Relaxed structures from a DFT study of gaseous Sn(dmamp); name: (1-dimethylamino-2-methyl-2-propoxo)tin

They can include metastable forms and fragments. An ion may have rearranged or come apart. Learned potentials proposed many of the starting structures.

The neutral form of Sn(dmamp) (6 C, 14 H, 1 N, 1 O and 1 Sn atoms, doublet), relaxed in ωB97X-D3(BJ):
23
pbc="F F F"
Sn 0.175 -1.649 -2.022
O -0.265 0.334 -1.993
C 0.017 1.026 -0.803
C -0.722 2.369 -0.835
C 1.527 1.282 -0.675
C -0.562 0.202 0.374
N -0.19 -1.231 0.327
C 1.013 -1.529 1.12
C -1.297 -2.086 0.783
H -1.802 2.205 -0.973
H -0.562 2.946 0.091
H -0.358 2.964 -1.685
H 1.842 1.962 -1.481
H 2.099 0.35 -0.802
H 1.792 1.74 0.292
H -0.286 0.632 1.354
H -1.655 0.253 0.279
H 1.308 -2.576 0.958
H 0.821 -1.372 2.198
H 1.842 -0.886 0.809
H -2.178 -1.915 0.151
H -1.554 -1.878 1.838
H -1.004 -3.143 0.692

The cation of Sn(dmamp) (6 C, 14 H, 1 N, 1 O and 1 Sn atoms, charge +1, singlet), relaxed in ωB97X-D3(BJ):
23
pbc="F F F"
Sn -0.118 -1.633 -1.973
O -0.071 0.297 -1.973
C 0.084 1.05 -0.756
C -0.728 2.337 -0.89
C 1.568 1.382 -0.584
C -0.519 0.211 0.397
N -0.24 -1.252 0.29
C 1.025 -1.651 0.954
C -1.36 -2.045 0.858
H -1.783 2.111 -1.103
H -0.673 2.932 0.035
H -0.33 2.943 -1.716
H 1.891 2.034 -1.408
H 2.203 0.484 -0.615
H 1.75 1.909 0.365
H -0.184 0.58 1.38
H -1.611 0.323 0.352
H 1.206 -2.723 0.787
H 0.958 -1.471 2.039
H 1.866 -1.076 0.554
H -2.292 -1.819 0.32
H -1.501 -1.803 1.924
H -1.138 -3.117 0.764

The anion of Sn(dmamp) (6 C, 14 H, 1 N, 1 O and 1 Sn atoms, charge -1, triplet), relaxed in ωB97X-D3(BJ):
23
pbc="F F F"
Sn -1.795 0.36 -3.474
O -1.219 0.064 -1.481
C -0.31 0.825 -0.738
C -0.835 2.265 -0.583
C 1.075 0.851 -1.406
C -0.194 0.228 0.686
N 0.522 -1.042 0.797
C 0.857 -1.328 2.176
C -0.204 -2.158 0.205
H -1.807 2.255 -0.062
H -0.134 2.91 -0.024
H -0.997 2.698 -1.583
H 0.993 1.326 -2.397
H 1.445 -0.175 -1.543
H 1.811 1.409 -0.8
H 0.346 0.953 1.319
H -1.228 0.138 1.091
H 1.432 -2.267 2.236
H -0.043 -1.441 2.827
H 1.478 -0.52 2.596
H -0.487 -1.91 -0.825
H -1.141 -2.385 0.764
H 0.434 -3.058 0.219
